Relaxed structures from a DFT study of interstitial N next to interstitial N in HfO2 (P21/c); at a 3-fold site of O

They can include metastable forms, forms that only their symmetry keeps from distorting, and reference structures, such as a clean host or a free molecule. Many lattices were held, and may come from another functional. Learned potentials proposed many of the starting structures, and made any amorphous part.

A supercell with the defect (32 Hf, 2 N and 64 O atoms, charge -2), relaxed in r2SCAN:
98
Lattice="1.7293 0 -10.4475 9.3624 0 5.2101 -5.1136 -10.3633 0.0068" pbc="T T T"
O -1.309 -8.638 -9.624
Hf 0.401 -2.332 -9.272
Hf -2.52 -10.146 -8.922
O -0.743 -6.076 -8.665
O 4.305 -0.864 -8.66
O 1.078 -9.033 -7.95
O 1.045 -3.853 -7.908
O 1.558 -6.511 -7.727
O 1.534 -1.321 -7.701
O -1.754 -9.474 -7.048
O 3.363 -4.295 -7.022
Hf -0.031 -5.419 -6.751
Hf 5.071 -0.199 -6.765
Hf 5.103 -5.342 -6.748
Hf 7.428 -2.712 -6.397
Hf 2.203 -8.005 -6.347
Hf 2.154 -2.791 -6.283
O 3.932 -6.904 -6.074
O -1.205 -6.903 -6.018
O 3.891 -1.712 -6.041
O 8.953 -1.53 -5.76
O 0.621 -9.096 -5.351
O 5.789 -3.883 -5.391
O 5.736 -9.134 -5.336
O 0.623 -3.977 -5.309
O 1.121 -6.471 -5.119
O 6.222 -6.437 -5.122
O 1.118 -1.312 -5.109
O 6.212 -1.234 -5.132
O 2.953 -8.669 -4.472
O 8.081 -3.466 -4.451
O -2.182 -8.671 -4.419
O 2.953 -3.491 -4.427
Hf 4.66 -7.576 -4.16
Hf 4.651 -2.351 -4.169
Hf -0.485 -7.579 -4.136
Hf 6.905 -4.955 -3.758
Hf -3.473 -10.147 -3.683
Hf 1.745 -10.132 -3.713
Hf 1.754 -4.984 -3.713
O -1.651 -6.092 -3.385
O 3.472 -6.078 -3.441
O 3.44 -0.889 -3.428
O 8.528 -0.883 -3.321
O 5.303 -3.859 -2.774
O 0.161 -9.045 -2.74
O 5.277 -9.034 -2.736
O 0.184 -3.882 -2.727
O 0.68 -6.529 -2.497
O 5.787 -6.528 -2.527
O 5.784 -1.34 -2.522
O 0.691 -1.389 -2.431
O 2.493 -9.387 -1.874
O 7.595 -4.384 -1.878
O -2.631 -9.519 -1.783
O 2.5 -4.33 -1.818
Hf 4.23 -5.409 -1.553
Hf -0.887 -5.402 -1.517
Hf 4.203 -0.229 -1.548
Hf 9.254 -0.207 -1.471
Hf 1.307 -7.967 -1.061
Hf 6.432 -7.994 -1.109
Hf 6.417 -2.865 -1.142
Hf 1.326 -2.83 -1.067
O 8.227 -1.97 -0.929
O -2.033 -6.931 -0.811
O 3.046 -6.885 -0.81
O 3.04 -1.736 -0.812
O -0.223 -9.146 -0.129
O 4.91 -9.02 -0.146
O -0.261 -3.908 -0.094
O 4.838 -3.94 -0.145
O 0.233 -6.397 0.11
O 5.364 -6.417 0.097
O 0.255 -1.287 0.142
O 5.363 -1.323 0.093
N 8.01 -0.098 0.357
O 7.235 -3.658 0.649
O 2.062 -3.448 0.82
O 1.931 -8.386 0.93
Hf -1.279 -7.599 1.092
Hf 3.777 -7.476 1.104
Hf 8.818 -2.44 1.097
Hf 3.788 -2.347 1.083
N 8.654 -0.059 1.409
Hf 1.064 -10.26 1.536
Hf 5.996 -4.974 1.51
Hf 0.881 -4.939 1.538
O 2.66 -5.932 1.782
O 7.271 -1.695 2.298
O 4.481 -3.797 2.461
O 4.51 -8.823 2.573
O 4.939 -6.426 2.741
O 4.83 -1.283 2.715
O 1.658 -9.532 3.409
O 6.777 -4.312 3.413
Hf 8.449 -0.281 3.67
Hf 5.589 -7.968 4.152

A supercell with the defect (32 Hf, 2 N and 64 O atoms, charge -2), relaxed in HSE06:
98
Lattice="1.7293 0 -10.4475 9.3624 0 5.2101 -5.1136 -10.3633 0.0068" pbc="T T T"
O -1.3 -8.656 -9.643
Hf 0.392 -2.329 -9.274
Hf -2.52 -10.147 -8.925
O -0.755 -6.09 -8.648
O 4.294 -0.88 -8.644
O 1.083 -9.032 -7.959
O 1.052 -3.853 -7.918
O 1.548 -6.512 -7.72
O 1.519 -1.32 -7.696
O -1.745 -9.46 -7.067
O 3.369 -4.281 -7.04
Hf -0.033 -5.419 -6.75
Hf 5.062 -0.202 -6.764
Hf 5.093 -5.344 -6.747
Hf 7.42 -2.722 -6.392
Hf 2.208 -8.011 -6.349
Hf 2.154 -2.788 -6.284
O 3.921 -6.895 -6.06
O -1.213 -6.886 -6.004
O 3.882 -1.7 -6.025
O 8.942 -1.534 -5.763
O 0.632 -9.096 -5.361
O 5.798 -3.886 -5.398
O 5.746 -9.133 -5.346
O 0.633 -3.978 -5.318
O 1.113 -6.474 -5.113
O 6.21 -6.44 -5.113
O 1.118 -1.322 -5.107
O 6.197 -1.236 -5.121
O 2.96 -8.687 -4.487
O 8.088 -3.481 -4.467
O -2.168 -8.682 -4.442
O 2.962 -3.507 -4.445
Hf 4.656 -7.578 -4.161
Hf 4.644 -2.353 -4.167
Hf -0.488 -7.578 -4.139
Hf 6.907 -4.956 -3.756
Hf -3.465 -10.143 -3.686
Hf 1.748 -10.136 -3.71
Hf 1.758 -4.983 -3.716
O -1.66 -6.104 -3.373
O 3.463 -6.091 -3.429
O 3.435 -0.905 -3.413
O 8.518 -0.896 -3.306
O 0.171 -9.046 -2.751
O 5.315 -3.862 -2.781
O 5.288 -9.034 -2.748
O 0.191 -3.886 -2.735
O 0.669 -6.526 -2.491
O 5.776 -6.526 -2.519
O 5.772 -1.343 -2.513
O 0.691 -1.397 -2.417
O 2.488 -9.395 -1.869
O 7.607 -4.367 -1.89
O -2.619 -9.504 -1.8
O 2.51 -4.314 -1.837
Hf 4.225 -5.409 -1.555
Hf 4.195 -0.23 -1.554
Hf -0.89 -5.403 -1.519
Hf 9.244 -0.209 -1.455
Hf 1.311 -7.966 -1.062
Hf 6.439 -7.995 -1.113
Hf 6.423 -2.866 -1.139
Hf 1.331 -2.833 -1.066
O 8.211 -1.95 -0.9
O -2.047 -6.911 -0.794
O 3.038 -6.871 -0.803
O 3.033 -1.721 -0.794
O 4.925 -9.02 -0.161
O 4.85 -3.937 -0.154
O -0.217 -9.146 -0.137
O -0.247 -3.913 -0.102
O 0.221 -6.403 0.116
O 5.35 -6.416 0.105
O 5.356 -1.318 0.1
O 0.241 -1.293 0.152
N 8.047 -0.085 0.419
O 7.236 -3.657 0.65
O 2.074 -3.467 0.805
O 1.94 -8.403 0.903
Hf -1.29 -7.596 1.09
Hf 3.773 -7.472 1.101
Hf 8.811 -2.439 1.101
Hf 3.78 -2.349 1.084
N 8.74 -0.055 1.432
Hf 1.035 -10.259 1.522
Hf 5.998 -4.973 1.513
Hf 0.882 -4.939 1.538
O 2.646 -5.952 1.798
O 7.273 -1.655 2.283
O 4.487 -3.795 2.454
O 4.536 -8.797 2.559
O 4.821 -1.284 2.723
O 4.929 -6.407 2.75
O 1.673 -9.518 3.37
O 6.788 -4.293 3.395
Hf 8.443 -0.292 3.66
Hf 5.59 -7.966 4.15

A supercell with the defect (32 Hf, 2 N and 64 O atoms, charge -2), relaxed in PBEsol:
98
Lattice="1.7293 0 -10.4475 9.3624 0 5.2101 -5.1136 -10.3633 0.0068" pbc="T T T"
O -1.307 -8.637 -9.623
Hf 0.405 -2.327 -9.275
Hf -2.523 -10.142 -8.922
O -0.745 -6.075 -8.662
O 4.303 -0.864 -8.659
O 1.081 -9.035 -7.949
O 1.046 -3.852 -7.906
O 1.557 -6.513 -7.728
O 1.535 -1.321 -7.703
O -1.752 -9.475 -7.048
O 3.364 -4.297 -7.022
Hf 5.073 -0.204 -6.765
Hf -0.029 -5.422 -6.75
Hf 5.104 -5.348 -6.747
Hf 7.423 -2.72 -6.395
Hf 2.201 -8.01 -6.346
Hf 2.151 -2.795 -6.284
O 3.929 -6.903 -6.07
O -1.207 -6.902 -6.017
O 3.889 -1.713 -6.041
O 8.951 -1.534 -5.766
O 5.79 -3.884 -5.389
O 0.621 -9.096 -5.349
O 5.736 -9.133 -5.333
O 0.62 -3.973 -5.308
O 1.12 -6.468 -5.121
O 6.222 -6.435 -5.124
O 1.117 -1.309 -5.114
O 6.211 -1.233 -5.135
O 2.954 -8.668 -4.471
O 8.084 -3.466 -4.453
O -2.183 -8.668 -4.42
O 2.953 -3.49 -4.427
Hf 4.663 -7.57 -4.16
Hf 4.651 -2.346 -4.168
Hf -0.484 -7.573 -4.135
Hf 6.903 -4.95 -3.757
Hf -3.475 -10.143 -3.683
Hf 1.742 -10.128 -3.713
Hf 1.751 -4.978 -3.713
O -1.652 -6.088 -3.386
O 3.469 -6.077 -3.44
O 3.439 -0.887 -3.428
O 8.526 -0.884 -3.323
O 5.303 -3.859 -2.772
O 0.162 -9.043 -2.737
O 5.277 -9.033 -2.732
O 0.183 -3.879 -2.723
O 0.678 -6.53 -2.499
O 5.787 -6.529 -2.53
O 5.782 -1.341 -2.525
O 0.697 -1.393 -2.434
O 2.494 -9.393 -1.873
O 7.597 -4.38 -1.875
O -2.632 -9.519 -1.784
O 2.501 -4.331 -1.819
Hf 4.231 -5.414 -1.553
Hf -0.884 -5.406 -1.517
Hf 4.204 -0.233 -1.547
Hf 9.258 -0.208 -1.471
Hf 1.304 -7.974 -1.063
Hf 6.432 -7.998 -1.11
Hf 6.411 -2.866 -1.139
Hf 1.324 -2.836 -1.066
O 8.221 -1.962 -0.923
O -2.034 -6.931 -0.808
O 3.043 -6.886 -0.81
O 3.038 -1.737 -0.811
O -0.223 -9.147 -0.126
O 4.908 -9.02 -0.143
O -0.261 -3.912 -0.091
O 4.838 -3.94 -0.142
O 0.235 -6.4 0.11
O 5.363 -6.415 0.093
O 0.254 -1.286 0.139
O 5.36 -1.32 0.088
N 8.019 -0.1 0.359
O 7.233 -3.647 0.655
O 2.064 -3.449 0.821
O 1.94 -8.398 0.921
Hf -1.276 -7.595 1.094
Hf 3.781 -7.473 1.102
Hf 8.823 -2.427 1.098
Hf 3.789 -2.344 1.084
N 8.674 -0.064 1.415
Hf 1.067 -10.26 1.534
Hf 5.993 -4.968 1.509
Hf 0.878 -4.935 1.538
O 2.656 -5.937 1.785
O 7.27 -1.684 2.297
O 4.478 -3.798 2.464
O 4.503 -8.827 2.575
O 4.939 -6.431 2.737
O 4.832 -1.286 2.711
O 1.663 -9.528 3.406
O 6.778 -4.312 3.411
Hf 8.452 -0.285 3.664
Hf 5.588 -7.972 4.154

A supercell with the defect (32 Hf, 2 N and 64 O atoms, charge -2), relaxed in RPBE:
98
Lattice="1.7293 0 -10.4475 9.3624 0 5.2101 -5.1136 -10.3633 0.0068" pbc="T T T"
O -1.327 -8.603 -9.59
Hf 0.411 -2.333 -9.27
Hf -2.518 -10.143 -8.92
O -0.721 -6.047 -8.697
O 4.327 -0.83 -8.694
O 1.068 -9.034 -7.942
O 1.037 -3.851 -7.896
O 1.571 -6.511 -7.736
O 1.557 -1.324 -7.708
O -1.773 -9.504 -7.015
O 3.347 -4.327 -6.988
Hf -0.029 -5.419 -6.751
Hf 5.077 -0.198 -6.766
Hf 5.112 -5.34 -6.75
Hf 7.432 -2.708 -6.392
Hf 2.203 -8 -6.348
Hf 2.155 -2.795 -6.28
O 3.954 -6.925 -6.105
O 3.907 -1.738 -6.069
O -1.185 -6.935 -6.044
O 8.956 -1.521 -5.754
O 5.776 -3.882 -5.38
O 0.607 -9.097 -5.34
O 5.724 -9.137 -5.328
O 0.614 -3.979 -5.299
O 1.136 -6.465 -5.125
O 6.239 -6.432 -5.134
O 1.122 -1.294 -5.112
O 6.225 -1.232 -5.142
O 2.944 -8.642 -4.456
O -2.198 -8.648 -4.384
O 2.935 -3.46 -4.392
O 8.067 -3.441 -4.422
Hf 4.667 -7.573 -4.163
Hf 4.659 -2.349 -4.17
Hf -0.478 -7.578 -4.132
Hf 6.903 -4.955 -3.758
Hf -3.467 -10.151 -3.681
Hf 1.743 -10.124 -3.717
Hf 1.754 -4.985 -3.708
O 3.491 -6.052 -3.465
O 3.457 -0.857 -3.456
O -1.633 -6.067 -3.409
O 8.542 -0.862 -3.34
O 5.288 -3.854 -2.764
O 0.149 -9.043 -2.725
O 5.267 -9.031 -2.725
O 0.175 -3.876 -2.717
O 0.697 -6.536 -2.503
O 5.803 -6.533 -2.536
O 0.701 -1.385 -2.453
O 5.803 -1.336 -2.53
O 2.506 -9.368 -1.889
O 7.574 -4.418 -1.854
O 2.481 -4.362 -1.782
O -2.649 -9.551 -1.75
Hf -0.884 -5.401 -1.516
Hf 4.235 -5.412 -1.548
Hf 4.213 -0.231 -1.542
Hf 9.262 -0.206 -1.486
Hf 1.306 -7.971 -1.054
Hf 6.428 -7.994 -1.104
Hf 6.417 -2.862 -1.142
Hf 1.322 -2.828 -1.069
O 8.254 -2 -0.971
O -2.008 -6.969 -0.843
O 3.063 -6.911 -0.823
O 3.059 -1.769 -0.846
O -0.229 -9.154 -0.113
O 4.896 -9.026 -0.126
O -0.282 -3.903 -0.086
O 4.824 -3.944 -0.132
O 0.246 -6.384 0.1
O 5.381 -6.418 0.089
O 0.269 -1.278 0.125
O 5.373 -1.329 0.084
N 7.947 -0.093 0.282
O 7.236 -3.655 0.651
O 2.035 -3.409 0.852
O 1.901 -8.341 0.982
Hf -1.27 -7.598 1.092
Hf 3.774 -7.485 1.11
Hf 8.83 -2.434 1.093
Hf 3.792 -2.348 1.082
N 8.53 -0.064 1.382
Hf 1.072 -10.253 1.546
Hf 5.993 -4.972 1.508
Hf 0.881 -4.938 1.538
O 2.691 -5.889 1.749
O 7.278 -1.736 2.313
O 4.471 -3.797 2.473
O 4.481 -8.86 2.583
O 4.953 -6.453 2.73
O 4.84 -1.287 2.706
O 6.755 -4.342 3.447
O 1.638 -9.553 3.452
Hf 8.453 -0.275 3.667
Hf 5.59 -7.974 4.153
